Relaxed surfaces of SrPrScO4 (P212121)

Miller indices refer to the conventional cell with roughly a = 5.7 Å, b = 5.8 Å, c = 12.3 Å. A slab's termination, or an adsorbate's site, needn't be the most stable one. Unless it was free, the lattice is the bulk crystal's, which may come from another functional.

A (001) slab (16 O, 4 Pr, 4 Sc and 4 Sr atoms), relaxed in r2SCAN:
28
Lattice="5.7676 0 0 0 5.751 0 0 0 26.1564" pbc="T T F"
O 0.355 0.27 7.853
O 2.391 3.045 7.884
Sr 2.785 5.551 8.077
Pr 0.187 2.545 8.162
O 4.658 3.99 9.588
O 4.088 1.187 9.694
Sc 2.923 2.902 9.891
Sc 0.001 5.702 9.916
O 1.202 1.711 10.144
O 1.775 4.634 10.243
Pr 2.984 0.264 11.758
Sr 5.727 3.043 11.794
O 5.275 5.615 11.999
O 3.201 2.672 12.106
O 2.566 5.548 14.051
O 0.492 2.739 14.157
Sr 0.04 0.168 14.363
Pr 2.783 3.14 14.399
O 3.992 1.759 15.913
O 4.565 4.587 16.012
Sc 5.766 2.827 16.24
Sc 2.844 0.026 16.265
O 1.68 4.062 16.462
O 1.11 1.114 16.569
Pr 5.581 5.421 17.994
Sr 2.983 2.676 18.079
O 3.377 0.169 18.272
O 5.412 3.145 18.303

A (010) slab (32 O, 8 Pr, 8 Sc and 8 Sr atoms), relaxed in r2SCAN with the first 24 atoms held:
56
Lattice="5.7676 0 0 0 12.4735 0 0 0 26.7775" pbc="T T F"
Pr 0.092 1.8 11.712
O 3.23 10.294 11.741
Sr 2.916 4.42 11.834
O 0.489 8.297 11.828
Sc 5.742 6.265 11.921
Sc 2.91 0.028 11.98
O 2.395 2.06 12.074
Sr 5.736 10.657 12.068
O 5.421 4.057 12.161
Pr 2.792 8.037 12.19
O 4.582 0.352 13.167
O 1.548 5.996 13.246
O 4.432 6.478 13.531
O 1.698 12.122 13.61
Pr 5.676 4.437 14.587
O 2.537 8.417 14.616
Sr 2.852 1.817 14.71
O 5.279 10.413 14.703
Sc 0.026 12.445 14.797
O 3.372 4.177 14.949
Sc 2.858 6.209 14.856
Sr 0.032 8.054 14.943
O 0.346 2.18 15.037
Pr 2.976 10.674 15.066
O 4.691 6.283 8.03
O 1.924 12.262 8.072
Sr 2.773 1.812 9.119
Pr 5.533 4.451 9.085
Sc 3.021 6.352 9.119
O 5.296 10.476 9.055
Sc 0.211 12.38 9.05
Sr 0.061 8.123 9.222
O 2.529 8.328 9.24
O 0.251 2.116 9.288
O 3.274 4.179 9.337
Pr 3.009 10.631 9.334
O 1.167 5.917 10.208
O 4.195 0.253 10.324
O 1.292 12.252 10.725
O 4.072 6.494 10.79
O 1.188 5.98 15.987
O 4.175 0.221 16.053
O 1.311 12.221 16.454
O 4.051 6.556 16.57
Pr 0.125 1.842 17.443
O 0.39 8.294 17.441
O 5.413 4.145 17.538
O 3.135 10.358 17.489
Sr 2.945 4.35 17.555
Sc 3.095 0.094 17.727
O 2.412 1.997 17.723
Sc 0.137 6.122 17.658
Pr 2.649 8.023 17.692
Sr 5.657 10.661 17.658
O 4.807 0.212 18.706
O 1.808 6.191 18.748

A (100) slab (32 O, 8 Pr, 8 Sc and 8 Sr atoms), relaxed in r2SCAN:
56
Lattice="5.751 0 0 0 12.4735 0 0 0 26.8834" pbc="T T F"
O 4.661 6.321 8.043
O 3.692 12.282 8.252
O 0.226 1.968 8.791
Sr 2.649 1.819 9.075
Sc 2.989 6.228 9.121
Sc 5.439 0.096 9.166
Sr 5.612 4.314 9.153
Pr 5.451 8.029 9.32
O 3.035 8.362 9.272
O 0.174 10.409 9.319
Pr 2.567 10.641 9.34
O 2.969 4.189 9.539
O 1.15 6.324 10.172
O 1.5 0.12 10.501
O 4.121 6.39 10.767
O 4.511 0.405 10.919
O 3.034 10.44 11.637
O 5.515 4.012 11.736
Pr 3.079 4.429 11.911
Sc 0.057 6.162 11.948
Sr 5.624 10.71 11.942
Sc 2.85 -0.001 12.048
Sr 2.778 8.067 11.988
Pr 0.194 1.771 12.195
O 0.099 8.281 12.218
O 2.584 2.182 12.353
O 1.681 5.967 13.15
O 1.254 12.237 13.354
O 4.497 6 13.529
O 4.07 12.203 13.733
O 3.167 8.418 14.53
O 5.652 2.044 14.666
Pr 5.557 8.007 14.688
Sc 2.901 6.236 14.835
Sr 2.973 1.83 14.895
Sr 0.127 4.473 14.941
Sc 5.694 12.399 14.935
Pr 2.672 10.666 14.973
O 0.236 10.249 15.147
O 2.717 4.203 15.246
O 1.24 6.642 15.964
O 1.63 0.153 16.117
O 4.251 6.356 16.383
O 4.601 0.087 16.712
O 2.782 10.425 17.345
Pr 3.184 4.404 17.543
Pr 0.3 1.792 17.564
O 2.716 2.125 17.611
O 5.577 4.172 17.564
Sc 0.312 6.333 17.717
Sr 0.139 10.551 17.731
Sr 3.102 8.055 17.808
Sc 2.762 12.465 17.762
O 5.525 8.205 18.093
O 2.059 6.045 18.631
O 1.09 0.085 18.84

A (110) slab (48 O, 12 Pr, 12 Sc and 12 Sr atoms), relaxed in r2SCAN with the first 28 atoms held:
84
Lattice="8.1449 0 0 0 12.4735 0 0 0 26.5281" pbc="T T F"
O 6.176 4.057 11.852
O 8.141 6.588 11.909
Pr 1.773 10.674 12.141
Sr 6.02 10.657 12.141
Sc 2.005 6.209 12.207
Sc 6.119 6.265 12.248
O 2.401 8.417 12.15
O 0.146 0.241 12.272
Sr 2.112 1.817 12.306
O 3.706 12.122 12.27
O 4.069 5.996 12.421
Pr 6.183 1.8 12.48
O 1.574 4.177 12.504
O 5.82 8.297 12.678
O 4.296 2.06 13.85
Pr 3.934 8.037 14.048
O 0.398 10.413 14.024
O 6.048 12.232 14.107
Sr 8.005 8.054 14.222
Sc 3.998 0.028 14.28
O 6.411 5.885 14.258
O 1.826 6.478 14.256
Sc 8.112 12.445 14.321
O 7.716 2.18 14.378
Pr 0.199 4.437 14.387
Sr 4.097 4.42 14.387
O 1.976 0.352 14.62
O 3.94 10.294 14.676
O 4.093 0.17 8.111
O 4.129 6.357 8.103
O 7.964 12.167 8.093
Sc 2.132 6.167 8.223
Sc 6.125 6.229 8.21
Sr 2.029 10.715 8.214
O 0.062 6.167 8.291
Sr 6.165 1.808 8.387
O 2.378 4.077 8.385
O 6.406 8.455 8.362
Pr 2.22 1.886 8.519
Pr 6.173 10.653 8.495
O 5.987 4.149 8.59
O 1.952 8.403 8.624
O 0.269 2.058 9.77
Pr 0.055 7.957 9.924
O 4.441 10.431 10
Pr 4.236 4.524 10.119
Sr 4.015 8.041 10.094
O 2.002 12.216 10.097
Sc 8.14 0.074 10.187
Sr 8.106 4.448 10.198
O 2.243 6.092 10.203
O 5.977 6.416 10.191
Sc 4.051 12.441 10.24
O 3.735 2.136 10.28
O 6.086 0.305 10.42
O 7.9 10.346 10.382
O 2.217 4.109 16.146
O 4.031 6.541 16.108
O 6.382 8.373 16.248
O 4.139 0.18 16.337
Sc 6.066 6.205 16.288
Sc 1.976 6.311 16.341
Sr 2.011 10.684 16.33
O 7.874 12.329 16.325
Sr 6.102 1.805 16.434
O 8.115 5.979 16.431
Pr 5.881 10.761 16.409
O 5.676 4.194 16.528
Pr 1.917 1.72 16.604
O 1.703 8.295 16.758
O 0.02 2.167 17.904
O 4.13 10.386 17.938
Pr 3.944 4.417 18.033
Pr 7.897 8.122 18.009
Sr 3.951 8.045 18.141
O 7.739 10.313 18.144
O 3.711 2.218 18.166
O 1.91 12.404 18.238
Sr 8.087 4.479 18.314
Sc 7.985 12.404 18.305
Sc 3.992 12.466 18.318
O 5.987 0.12 18.425
O 2.153 5.93 18.435
O 6.024 6.407 18.417
